Relaxed structures: Au4Ga3Bi3

Biaxial strain was applied to Au4Ga3Bi3 in the (0001) plane. Positive strain is tensile. The atoms and the rest of the lattice relaxed, so that the only stress is the imposed one.

Au4Ga3Bi3 (P3m1), -1% biaxial strain in the (0001) plane, relaxed in r2SCAN:
{"group": "P3m1", "cell": {"a": 4.409, "c": 13.86}, "sites": [["Au", "1a", 0, 0, 0.0128], ["Au", "1a", 0, 0, 0.239], ["Au", "1b", "1/3", "2/3", 0.4794], ["Au", "1b", "1/3", "2/3", 0.7105], ["Bi", "1b", "1/3", "2/3", 0.9195], ["Bi", "1c", "2/3", "1/3", 0.1211], ["Bi", "1c", "2/3", "1/3", 0.5939], ["Ga", "1a", 0, 0, 0.4251], ["Ga", "1a", 0, 0, 0.7635], ["Ga", "1b", "1/3", "2/3", 0.2932]]}

Au4Ga3Bi3 (P3m1), -1% biaxial strain in the (0001) plane, relaxed in PBEsol:
{"group": "P3m1", "cell": {"a": 4.402, "c": 13.588}, "sites": [["Au", "1a", 0, 0, 0.0118], ["Au", "1a", 0, 0, 0.2366], ["Au", "1b", "1/3", "2/3", 0.4817], ["Au", "1b", "1/3", "2/3", 0.7089], ["Bi", "1b", "1/3", "2/3", 0.9199], ["Bi", "1c", "2/3", "1/3", 0.1205], ["Bi", "1c", "2/3", "1/3", 0.5946], ["Ga", "1a", 0, 0, 0.4259], ["Ga", "1a", 0, 0, 0.7659], ["Ga", "1b", "1/3", "2/3", 0.2922]]}

Au4Ga3Bi3 (P3m1), -1% biaxial strain in the (0001) plane, relaxed in HSE06:
{"group": "P3m1", "cell": {"a": 4.441, "c": 13.647}, "sites": [["Au", "1a", 0, 0, 0.0106], ["Au", "1a", 0, 0, 0.2355], ["Au", "1b", "1/3", "2/3", 0.4827], ["Au", "1b", "1/3", "2/3", 0.7093], ["Bi", "1b", "1/3", "2/3", 0.92], ["Bi", "1c", "2/3", "1/3", 0.1201], ["Bi", "1c", "2/3", "1/3", 0.5947], ["Ga", "1a", 0, 0, 0.4252], ["Ga", "1a", 0, 0, 0.7673], ["Ga", "1b", "1/3", "2/3", 0.2926]]}

Au4Ga3Bi3 (P3m1), -0.5% biaxial strain in the (0001) plane, relaxed in r2SCAN:
{"group": "P3m1", "cell": {"a": 4.431, "c": 13.763}, "sites": [["Au", "1a", 0, 0, 0.0122], ["Au", "1a", 0, 0, 0.2387], ["Au", "1b", "1/3", "2/3", 0.4799], ["Au", "1b", "1/3", "2/3", 0.7104], ["Bi", "1b", "1/3", "2/3", 0.9201], ["Bi", "1c", "2/3", "1/3", 0.121], ["Bi", "1c", "2/3", "1/3", 0.594], ["Ga", "1a", 0, 0, 0.4256], ["Ga", "1a", 0, 0, 0.7635], ["Ga", "1b", "1/3", "2/3", 0.2927]]}

Au4Ga3Bi3 (P3m1), -0.5% biaxial strain in the (0001) plane, relaxed in PBEsol:
{"group": "P3m1", "cell": {"a": 4.425, "c": 13.499}, "sites": [["Au", "1a", 0, 0, 0.0111], ["Au", "1a", 0, 0, 0.2362], ["Au", "1b", "1/3", "2/3", 0.4821], ["Au", "1b", "1/3", "2/3", 0.7089], ["Bi", "1b", "1/3", "2/3", 0.9205], ["Bi", "1c", "2/3", "1/3", 0.1204], ["Bi", "1c", "2/3", "1/3", 0.5947], ["Ga", "1a", 0, 0, 0.4264], ["Ga", "1a", 0, 0, 0.7659], ["Ga", "1b", "1/3", "2/3", 0.2916]]}

Au4Ga3Bi3 (P3m1), -0.5% biaxial strain in the (0001) plane, relaxed in HSE06:
{"group": "P3m1", "cell": {"a": 4.464, "c": 13.566}, "sites": [["Au", "1a", 0, 0, 0.0099], ["Au", "1a", 0, 0, 0.2351], ["Au", "1b", "1/3", "2/3", 0.4831], ["Au", "1b", "1/3", "2/3", 0.7093], ["Bi", "1b", "1/3", "2/3", 0.9207], ["Bi", "1c", "2/3", "1/3", 0.12], ["Bi", "1c", "2/3", "1/3", 0.5948], ["Ga", "1a", 0, 0, 0.4257], ["Ga", "1a", 0, 0, 0.7673], ["Ga", "1b", "1/3", "2/3", 0.292]]}

Au4Ga3Bi3 (P3m1), +0.5% biaxial strain in the (0001) plane, relaxed in r2SCAN:
{"group": "P3m1", "cell": {"a": 4.476, "c": 13.586}, "sites": [["Au", "1a", 0, 0, 0.0109], ["Au", "1a", 0, 0, 0.2379], ["Au", "1b", "1/3", "2/3", 0.4808], ["Au", "1b", "1/3", "2/3", 0.7101], ["Bi", "1b", "1/3", "2/3", 0.9213], ["Bi", "1c", "2/3", "1/3", 0.1209], ["Bi", "1c", "2/3", "1/3", 0.5941], ["Ga", "1a", 0, 0, 0.4267], ["Ga", "1a", 0, 0, 0.7638], ["Ga", "1b", "1/3", "2/3", 0.2916]]}

Au4Ga3Bi3 (P3m1), +0.5% biaxial strain in the (0001) plane, relaxed in PBEsol:
{"group": "P3m1", "cell": {"a": 4.469, "c": 13.329}, "sites": [["Au", "1a", 0, 0, 0.0096], ["Au", "1a", 0, 0, 0.2354], ["Au", "1b", "1/3", "2/3", 0.4828], ["Au", "1b", "1/3", "2/3", 0.7088], ["Bi", "1b", "1/3", "2/3", 0.9218], ["Bi", "1c", "2/3", "1/3", 0.1203], ["Bi", "1c", "2/3", "1/3", 0.595], ["Ga", "1a", 0, 0, 0.4275], ["Ga", "1a", 0, 0, 0.7663], ["Ga", "1b", "1/3", "2/3", 0.2905]]}

Au4Ga3Bi3 (P3m1), +0.5% biaxial strain in the (0001) plane, relaxed in HSE06:
{"group": "P3m1", "cell": {"a": 4.509, "c": 13.406}, "sites": [["Au", "1a", 0, 0, 0.0084], ["Au", "1a", 0, 0, 0.2343], ["Au", "1b", "1/3", "2/3", 0.4838], ["Au", "1b", "1/3", "2/3", 0.7093], ["Bi", "1b", "1/3", "2/3", 0.922], ["Bi", "1c", "2/3", "1/3", 0.1201], ["Bi", "1c", "2/3", "1/3", 0.5948], ["Ga", "1a", 0, 0, 0.4267], ["Ga", "1a", 0, 0, 0.7677], ["Ga", "1b", "1/3", "2/3", 0.2909]]}

Au4Ga3Bi3 (P3m1), +1% biaxial strain in the (0001) plane, relaxed in r2SCAN:
{"group": "P3m1", "cell": {"a": 4.498, "c": 13.499}, "sites": [["Au", "1a", 0, 0, 0.0101], ["Au", "1a", 0, 0, 0.2374], ["Au", "1b", "1/3", "2/3", 0.4813], ["Au", "1b", "1/3", "2/3", 0.7099], ["Bi", "1b", "1/3", "2/3", 0.9218], ["Bi", "1c", "2/3", "1/3", 0.121], ["Bi", "1c", "2/3", "1/3", 0.5941], ["Ga", "1a", 0, 0, 0.4272], ["Ga", "1a", 0, 0, 0.7641], ["Ga", "1b", "1/3", "2/3", 0.2911]]}

Au4Ga3Bi3 (P3m1), +1% biaxial strain in the (0001) plane, relaxed in PBEsol:
{"group": "P3m1", "cell": {"a": 4.491, "c": 13.245}, "sites": [["Au", "1a", 0, 0, 0.0088], ["Au", "1a", 0, 0, 0.235], ["Au", "1b", "1/3", "2/3", 0.4831], ["Au", "1b", "1/3", "2/3", 0.7087], ["Bi", "1b", "1/3", "2/3", 0.9225], ["Bi", "1c", "2/3", "1/3", 0.1204], ["Bi", "1c", "2/3", "1/3", 0.5951], ["Ga", "1a", 0, 0, 0.4281], ["Ga", "1a", 0, 0, 0.7666], ["Ga", "1b", "1/3", "2/3", 0.2899]]}

Au4Ga3Bi3 (P3m1), +1% biaxial strain in the (0001) plane, relaxed in HSE06:
{"group": "P3m1", "cell": {"a": 4.531, "c": 13.321}, "sites": [["Au", "1a", 0, 0, 0.0075], ["Au", "1a", 0, 0, 0.2339], ["Au", "1b", "1/3", "2/3", 0.4841], ["Au", "1b", "1/3", "2/3", 0.7092], ["Bi", "1b", "1/3", "2/3", 0.9227], ["Bi", "1c", "2/3", "1/3", 0.1204], ["Bi", "1c", "2/3", "1/3", 0.5946], ["Ga", "1a", 0, 0, 0.4272], ["Ga", "1a", 0, 0, 0.768], ["Ga", "1b", "1/3", "2/3", 0.2903]]}

Au4Ga3Bi3 (P3m1), +1% biaxial strain in the (0001) plane, other dimensions held, relaxed in r2SCAN:
{"group": "P3m1", "cell": {"a": 4.498, "c": 13.675}, "sites": [["Au", "1a", 0, 0, 0.0116], ["Au", "1a", 0, 0, 0.2385], ["Au", "1b", "1/3", "2/3", 0.4805], ["Au", "1b", "1/3", "2/3", 0.7107], ["Bi", "1b", "1/3", "2/3", 0.9222], ["Bi", "1c", "2/3", "1/3", 0.1205], ["Bi", "1c", "2/3", "1/3", 0.5937], ["Ga", "1a", 0, 0, 0.4268], ["Ga", "1a", 0, 0, 0.7616], ["Ga", "1b", "1/3", "2/3", 0.2918]]}

Au4Ga3Bi3 (P3m1), +1% biaxial strain in the (0001) plane, other dimensions held, relaxed in PBEsol:
{"group": "P3m1", "cell": {"a": 4.491, "c": 13.414}, "sites": [["Au", "1a", 0, 0, 0.0102], ["Au", "1a", 0, 0, 0.2358], ["Au", "1b", "1/3", "2/3", 0.4828], ["Au", "1b", "1/3", "2/3", 0.7091], ["Bi", "1b", "1/3", "2/3", 0.9224], ["Bi", "1c", "2/3", "1/3", 0.12], ["Bi", "1c", "2/3", "1/3", 0.5948], ["Ga", "1a", 0, 0, 0.4275], ["Ga", "1a", 0, 0, 0.7647], ["Ga", "1b", "1/3", "2/3", 0.2908]]}

Au4Ga3Bi3 (P3m1), +1% biaxial strain in the (0001) plane, other dimensions held, relaxed in HSE06:
{"group": "P3m1", "cell": {"a": 4.531, "c": 13.486}, "sites": [["Au", "1a", 0, 0, 0.0089], ["Au", "1a", 0, 0, 0.2347], ["Au", "1b", "1/3", "2/3", 0.4838], ["Au", "1b", "1/3", "2/3", 0.7097], ["Bi", "1b", "1/3", "2/3", 0.9228], ["Bi", "1c", "2/3", "1/3", 0.1195], ["Bi", "1c", "2/3", "1/3", 0.5946], ["Ga", "1a", 0, 0, 0.4268], ["Ga", "1a", 0, 0, 0.766], ["Ga", "1b", "1/3", "2/3", 0.2912]]}
